Relaxed surfaces of V5C4 (C2/m)

Miller indices refer to the conventional cell with roughly a = 9.6 Å, b = 2.9 Å, c = 7.1 Å, beta = 118.2°. A slab's termination, or an adsorbate's site, needn't be the most stable one. Unless it was free, the lattice is the bulk crystal's, which may come from another functional.

A (31-2) slab (20 C and 25 V atoms), relaxed in r2SCAN:
45
Lattice="6.4841 0 0 -0.0794 6.5354 0 0 0 23.0638" pbc="T T F"
C 1.964 0.722 7.281
C 5.773 1.989 7.288
C 0.642 4.563 7.31
C 4.436 5.816 7.312
V 3.959 1.153 7.512
V 1.164 2.587 7.512
V 5.245 3.982 7.521
V -0.065 6.523 7.51
V 2.461 5.368 7.577
V 1.933 0.683 9.35
C 3.875 1.286 9.466
V 5.822 1.959 9.5
C 1.3 2.616 9.453
C 5.141 3.926 9.45
V 0.563 4.566 9.481
V 4.53 5.903 9.494
C -0.05 6.525 9.464
V 3.254 3.174 9.552
V 1.24 2.71 11.421
V 3.948 1.326 11.533
C 5.846 1.949 11.544
C 3.192 3.255 11.531
V 5.161 3.921 11.532
C 0.646 4.587 11.533
C 4.476 5.893 11.519
V 6.374 6.516 11.531
V 2.598 5.132 11.643
V 0.584 4.668 13.512
C 0.043 0.021 13.598
C 3.888 1.317 13.599
V 5.793 1.939 13.57
V 3.275 3.277 13.582
C 5.182 3.916 13.613
C 2.539 5.226 13.611
V 4.5 5.883 13.563
V 1.985 0.624 13.714
V 1.378 2.474 15.487
V 5.077 3.86 15.543
V 6.443 0.154 15.552
V 3.903 1.319 15.554
V 2.675 5.256 15.552
C 1.954 0.585 15.783
C 5.886 2.027 15.751
C 3.197 3.279 15.754
C 4.549 5.853 15.776

A (31-2) slab with H added as an adsorbate (20 C, 1 H and 25 V atoms), relaxed in r2SCAN with the first 26 atoms held:
46
Lattice="6.4841 0 0 -0.0794 6.5354 0 0 0 23.0638" pbc="T T F"
C 1.964 0.722 6.031
C 5.773 1.989 6.038
C 0.642 4.563 6.06
C 4.436 5.816 6.062
V 3.959 1.153 6.262
V 1.164 2.587 6.262
V 5.245 3.982 6.271
V 2.461 5.368 6.327
V -0.065 6.523 6.26
V 1.933 0.683 8.1
C 3.875 1.286 8.216
C 1.3 2.616 8.203
C 5.141 3.926 8.2
V 0.563 4.566 8.231
V 4.53 5.903 8.244
C -0.05 6.525 8.214
V 5.822 1.959 8.25
V 3.254 3.174 8.302
V 1.24 2.71 10.171
V 3.948 1.326 10.283
C 5.846 1.949 10.294
C 3.192 3.255 10.281
V 5.161 3.921 10.282
C 0.646 4.587 10.283
C 4.476 5.893 10.269
V 6.374 6.516 10.281
V 2.593 5.132 10.398
C 0.04 0.024 12.35
V 5.796 1.939 12.322
V 3.274 3.274 12.332
V 0.585 4.664 12.274
V 4.496 5.888 12.31
C 3.886 1.319 12.353
C 5.174 3.918 12.365
C 2.54 5.231 12.363
V 1.981 0.632 12.456
V 1.359 2.497 14.241
V 6.448 0.141 14.297
V 3.899 1.322 14.305
V 5.087 3.871 14.287
H 0.627 4.547 14.336
V 2.662 5.248 14.298
C 1.957 0.599 14.517
C 5.875 2.017 14.499
C 3.2 3.278 14.5
C 4.539 5.862 14.523

A (31-2) slab with Cl added as an adsorbate (20 C, 1 Cl and 25 V atoms), relaxed in r2SCAN with the first 26 atoms held:
46
Lattice="6.4841 0 0 -0.0794 6.5354 0 0 0 23.0638" pbc="T T F"
C 1.964 0.722 6.031
C 5.773 1.989 6.038
C 0.642 4.563 6.06
C 4.436 5.816 6.062
V 3.959 1.153 6.262
V 1.164 2.587 6.262
V 5.245 3.982 6.271
V 2.461 5.368 6.327
V -0.065 6.523 6.26
V 1.933 0.683 8.1
C 3.875 1.286 8.216
C 1.3 2.616 8.203
C 5.141 3.926 8.2
V 0.563 4.566 8.231
V 4.53 5.903 8.244
C -0.05 6.525 8.214
V 5.822 1.959 8.25
V 3.254 3.174 8.302
V 1.24 2.71 10.171
V 3.948 1.326 10.283
C 5.846 1.949 10.294
C 3.192 3.255 10.281
V 5.161 3.921 10.282
C 0.646 4.587 10.283
C 4.476 5.893 10.269
V 6.374 6.516 10.281
V 2.602 5.13 10.397
V 0.586 4.661 12.235
V 5.803 1.947 12.319
V 3.258 3.274 12.341
V 4.508 5.875 12.319
C 0.049 0.017 12.361
C 3.894 1.319 12.351
C 5.178 3.912 12.379
C 2.538 5.222 12.374
V 1.992 0.602 12.451
V 6.464 0.14 14.318
V 3.91 1.318 14.295
V 5.117 3.867 14.316
V 2.668 5.244 14.333
V 1.373 2.516 14.377
C 1.967 0.644 14.496
C 5.879 1.969 14.491
C 3.266 3.269 14.496
C 4.507 5.868 14.505
Cl 0.684 4.506 15.851
